Relaxed surfaces of SiIn2ZnP4 (I-4)

Miller indices refer to the conventional cell with roughly a = 5.6 Å, c = 11.1 Å. A slab's termination, or an adsorbate's site, needn't be the most stable one. Unless it was free, the lattice is the bulk crystal's, which may come from another functional.

A (102) slab (12 In, 24 P, 6 Si and 6 Zn atoms), relaxed in r2SCAN+rVV10 with the first 16 atoms held:
48
Lattice="5.6114 0 0 0 15.7867 0 0 0 24.495" pbc="T T F"
P 1.347 0.106 11.116
Zn 2.806 1.952 11.28
P 1.608 3.984 11.259
Si 2.806 5.899 11.28
In 2.806 9.845 11.28
P 1.197 11.798 11.338
In 2.806 13.792 11.28
P 1.459 7.707 11.405
P 4.153 6.005 13.09
P 4.414 9.883 13.233
P 4.003 1.91 13.311
In 0 3.904 13.253
Zn 0 7.851 13.253
Si 0 11.798 13.253
In 0 15.744 13.253
P 4.264 13.606 13.379
P 1.286 4.111 6.933
P 1.417 8.037 7.128
P 1.313 11.611 7.194
P 1.025 0.004 7.27
In 2.465 2.076 7.72
Zn 2.397 5.983 7.703
In 2.449 13.767 7.746
Si 2.407 9.836 7.834
P 4.173 10.007 9.147
In 0.095 3.984 9.176
Zn 0.033 11.853 9.239
Si 0.006 0.01 9.273
In 5.607 7.88 9.269
P 4.424 13.867 9.279
P 4.318 1.839 9.438
P 4.022 5.897 9.371
P 1.377 11.941 15.063
P 1.263 7.795 15.249
In 2.787 9.832 15.232
P 1.622 15.77 15.232
Si 2.821 1.911 15.28
P 1.449 3.71 15.349
In 2.842 5.802 15.287
Zn 2.92 13.772 15.372
Si 5.229 7.766 16.696
Zn 5.243 3.867 16.765
In 5.229 15.718 16.817
In 5.222 11.764 16.851
P 3.893 2.031 17.223
P 4.311 5.933 17.386
P 4.145 9.533 17.437
P 3.918 13.722 17.552

A (100) slab (8 In, 16 P, 4 Si and 4 Zn atoms), relaxed in r2SCAN+rVV10:
32
Lattice="5.6114 0 0 0 11.1026 0 0 0 25.9736" pbc="T T F"
P 1.966 2.317 7.196
P 3.37 4.028 7.454
In 5.506 3.057 8.643
In 2.439 0.596 9.006
Si 2.494 5.556 8.995
Zn 0.724 7.308 9.055
P 4.181 6.793 9.928
P 1.203 9.665 10.018
P 4.416 1.388 10.348
P 1.443 4.151 10.364
In 2.853 8.31 11.493
Si 0.047 11.002 11.5
Zn 2.801 2.682 11.584
In 5.48 5.512 11.748
P 1.321 1.3 12.779
P 4.496 9.644 12.848
P 3.921 4.093 13.125
P 1.485 6.851 13.194
In 2.937 11.064 14.226
Zn 0.005 8.233 14.39
In 5.564 2.759 14.481
Si 2.759 5.451 14.474
P 4.002 6.939 15.626
P 1.363 9.702 15.609
P 4.236 1.242 16.045
P 1.603 4.114 15.955
Zn 2.081 1.757 16.918
Si 0.312 0.005 16.978
In 0.366 6.147 16.967
In 2.911 8.608 17.331
P 5.047 9.579 18.52
P 0.84 7.868 18.777

A (110) slab (6 In, 12 P, 3 Si and 3 Zn atoms), relaxed in r2SCAN+rVV10 with the first 8 atoms held:
24
Lattice="6.8236 0 0 -2.209 6.4561 0 0 0 24.5501" pbc="T T F"
P 3.353 2.35 11.138
Zn 3.412 0 11.323
In -1.105 3.228 11.323
P -1.04 5.751 11.507
P 2.461 5.784 13.201
Si 0 0 13.306
In 2.307 3.228 13.306
P -0.061 2.255 13.412
P -1.286 5.677 6.962
P 3.37 2.635 7.438
In 3.056 0.162 7.721
Zn 5.496 3.549 7.789
In -2.177 6.423 9.214
P 0.17 2.529 9.254
Si 2.326 3.23 9.287
P 2.286 5.484 9.466
P -1.145 5.553 15.094
In 3.406 0.009 15.298
Zn -1.048 3.203 15.356
P 3.488 2.539 15.535
Si 1.992 3.457 16.849
In 6.554 0.235 16.881
P 0.05 2.68 17.492
P 2.145 5.547 17.558

A (001) slab (12 In, 24 P, 6 Si and 6 Zn atoms), relaxed in r2SCAN+rVV10 with the first 20 atoms held:
48
Lattice="7.9357 0 0 0 7.9357 0 0 0 30.994" pbc="T T F"
In 1.984 1.984 12.721
Zn 5.952 1.984 12.721
Zn 1.984 5.952 12.721
In 5.952 5.952 12.721
P 7.83 1.799 14.136
P 4.074 2.169 14.136
P 3.862 5.767 14.136
P 0.106 6.136 14.136
Si 0 0 15.497
In 3.968 0 15.497
In 0 3.968 15.497
Si 3.968 3.968 15.497
P 1.799 0.106 16.858
P 2.169 3.862 16.858
P 5.767 4.074 16.858
P 6.136 7.83 16.858
Zn 1.984 1.984 18.273
In 5.952 1.984 18.273
In 1.984 5.952 18.273
Zn 5.952 5.952 18.273
In 5.952 1.984 8.287
Zn 5.952 5.952 8.332
P 0.21 5.693 8.439
P 3.758 6.21 8.439
P 3.586 1.762 8.521
P 0.382 2.206 8.521
Si 0.02 4.005 9.936
In 3.851 4.053 9.892
In 0.117 7.85 9.892
Si 3.948 7.898 9.936
P 5.801 0.103 11.262
P 6.103 3.864 11.262
P 1.772 4.072 11.35
P 2.196 7.831 11.35
P 7.805 5.849 19.587
P 4.098 6.054 19.587
P 3.827 1.727 19.794
P 0.141 2.241 19.794
Si 0.08 4.186 21.044
Si 3.888 7.717 21.044
In 3.905 3.999 21.084
In 0.063 7.904 21.084
P 6.182 4.159 22.423
P 1.85 4.826 22.449
P 2.118 7.077 22.449
P 5.722 7.745 22.423
Zn 5.952 1.984 22.694
In 5.952 5.952 24.565

A (121) slab (10 In, 20 P, 5 Si and 5 Zn atoms), relaxed in r2SCAN+rVV10 with the first 14 atoms held:
40
Lattice="6.8236 0 0 0.0983 10.4655 0 0 0 26.1286" pbc="T T F"
Zn 1.203 9.735 11.003
P 2.154 3.671 11.458
Si 6.824 3.009 11.615
P 1.261 7.63 12.065
In 5.719 6.748 12.227
P 0.061 0.882 12.373
In 4.516 0.022 12.839
P 5.655 4.344 13.013
Zn 3.412 3.761 13.451
P 4.461 8.162 13.906
Si 2.307 7.5 14.063
P 3.47 1.656 14.513
In 1.105 0.774 14.675
P 2.369 5.373 14.82
P 3.405 9.685 7.234
P 2.709 1.38 7.327
In 1.445 8.16 7.785
P 1.353 5.712 7.923
In 0.427 1.495 8.382
Zn 6.124 5.503 8.875
P 6.654 9.638 9.008
Si 4.483 9.104 9.199
P 5.806 3.22 9.58
In 3.423 2.213 9.715
P 4.592 6.92 9.872
In 2.234 5.977 10.332
P 3.427 10.356 10.684
In 6.817 4.488 15.247
P 1.107 8.833 15.428
Zn 5.65 8.396 15.98
P 6.587 2.157 16.333
Si 4.398 1.481 16.581
P 5.829 6.221 16.92
In 3.557 5.096 17.178
In 2.646 8.738 17.445
P 4.815 9.947 17.565
Zn 1.212 3.043 17.905
P 3.478 2.781 18.154
Si 0.608 5.429 18.234
P 2.279 6.673 18.865

A (100) slab with H added as an adsorbate (1 H, 6 In, 12 P, 3 Si and 3 Zn atoms, net moment 1 μB), relaxed in r2SCAN+rVV10 with the first 14 atoms held:
25
Lattice="5.6114 0 0 0 11.1026 0 0 0 23.1679" pbc="T T F"
P 2.189 1.983 6.009
P 3.658 3.636 6.257
In 3.022 10.988 7.392
In 0.194 2.618 7.502
Zn 4.815 9.085 7.686
Si 3.089 4.964 7.915
P 4.112 6.885 8.524
P 1.154 9.766 8.909
P 4.293 1.319 9.12
P 1.424 4.212 9.065
Si 0 0 10.334
Zn 2.806 2.678 10.334
In 0 5.863 10.334
In 2.806 8.305 10.334
P 1.324 1.322 11.544
P 4.088 4.265 11.556
P 4.431 9.795 11.769
P 1.474 6.909 12.104
Zn 0.729 8.99 12.939
In 5.521 2.813 13.053
Si 2.874 5.352 13.051
In 2.481 10.896 13.28
H 3.727 6.204 13.929
P 3.381 2.06 14.329
P 1.968 3.69 14.372

A (100) slab with H added as an adsorbate (1 H, 6 In, 12 P, 3 Si and 3 Zn atoms, net moment 1 μB), relaxed in r2SCAN+rVV10 with the first 14 atoms held:
25
Lattice="5.6114 0 0 0 11.1026 0 0 0 23.1679" pbc="T T F"
P 2.189 1.983 6.009
P 3.658 3.636 6.257
In 3.022 10.988 7.392
In 0.194 2.618 7.502
Zn 4.815 9.085 7.686
Si 3.089 4.964 7.915
P 4.112 6.885 8.524
P 1.154 9.766 8.909
P 4.293 1.319 9.12
P 1.424 4.212 9.065
Si 0 0 10.334
Zn 2.806 2.678 10.334
In 0 5.863 10.334
In 2.806 8.305 10.334
P 1.348 1.302 11.55
P 4.096 4.255 11.58
P 4.431 9.794 11.768
P 1.501 6.889 12.117
Zn 0.7 8.951 12.935
In 5.594 2.842 13.043
Si 2.852 5.317 13.063
In 2.472 10.86 13.292
P 3.397 2.068 14.325
P 1.943 3.763 14.482
H 3.697 1.918 15.7

A (100) slab with H added as an adsorbate (1 H, 6 In, 12 P, 3 Si and 3 Zn atoms, net moment 1 μB), relaxed in r2SCAN+rVV10 with the first 14 atoms held:
25
Lattice="5.6114 0 0 0 11.1026 0 0 0 23.1679" pbc="T T F"
P 2.189 1.983 6.009
P 3.658 3.636 6.257
In 3.022 10.988 7.392
In 0.194 2.618 7.502
Zn 4.815 9.085 7.686
Si 3.089 4.964 7.915
P 4.112 6.885 8.524
P 1.154 9.766 8.909
P 4.293 1.319 9.12
P 1.424 4.212 9.065
Si 0 0 10.334
Zn 2.806 2.678 10.334
In 0 5.863 10.334
In 2.806 8.305 10.334
P 1.251 1.377 11.558
P 4.13 4.237 11.588
P 4.445 9.78 11.763
P 1.527 6.886 12.094
Zn 0.698 8.905 12.883
Si 2.848 5.278 13.048
In 2.871 0.263 13.12
In 5.511 2.848 13.228
H 1.666 9.878 13.807
P 1.991 3.766 14.5
P 3.501 2.134 14.753

A (100) slab (6 In, 12 P, 3 Si and 3 Zn atoms), relaxed in r2SCAN+rVV10 with the first 14 atoms held:
24
Lattice="5.6114 0 0 0 11.1026 0 0 0 23.1679" pbc="T T F"
P 2.189 1.983 6.009
P 3.658 3.636 6.257
In 3.022 10.988 7.392
In 0.194 2.618 7.502
Zn 4.815 9.085 7.686
Si 3.089 4.964 7.915
P 4.112 6.885 8.524
P 1.154 9.766 8.909
P 4.293 1.319 9.12
P 1.424 4.212 9.065
Si 0 0 10.334
Zn 2.806 2.678 10.334
In 0 5.863 10.334
In 2.806 8.305 10.334
P 1.315 1.326 11.548
P 4.182 4.215 11.599
P 4.457 9.77 11.762
P 1.5 6.884 12.149
Si 2.525 4.967 12.761
Zn 0.807 9.098 12.982
In 5.414 2.626 13.167
In 2.594 11.003 13.277
P 1.949 3.646 14.42
P 3.423 1.994 14.664
